Relaxed point defects in LaTaC2 (C2/m)

Each is one defect in a periodic cell, named by the atoms that it adds and removes. Nearby atoms may have rearranged, and its site needn't be the most stable one. Unless it was free, the lattice is the bulk crystal's, which may come from another functional.

One interstitial He atom (C8HeLa4Ta4), relaxed in r2SCAN with the lattice free:
17
Lattice="-5.854 -1.9556 0.033 -9.8195 -7.7966 -5.5736 -1.8993 -3.9008 5.6461" pbc="T T T"
C -10.678 -7.817 -2.837
He -7.343 -5.778 -2.492
La -12.326 -9.81 -1.903
La -6.35 -3.773 -1.892
C -14.652 -11.676 -1.168
C -9.221 -5.825 -1.023
Ta -9.823 -7.825 -0.876
C -5.937 -5.869 -0.088
C -11.697 -11.594 -0.002
Ta -13.635 -11.657 0.788
Ta -7.839 -5.822 0.775
C -8.651 -7.793 1.127
C -2.79 -1.887 1.067
La -5.244 -3.897 1.794
La -11.191 -9.698 1.865
C -6.818 -5.779 2.752
Ta -5.794 -5.764 4.797
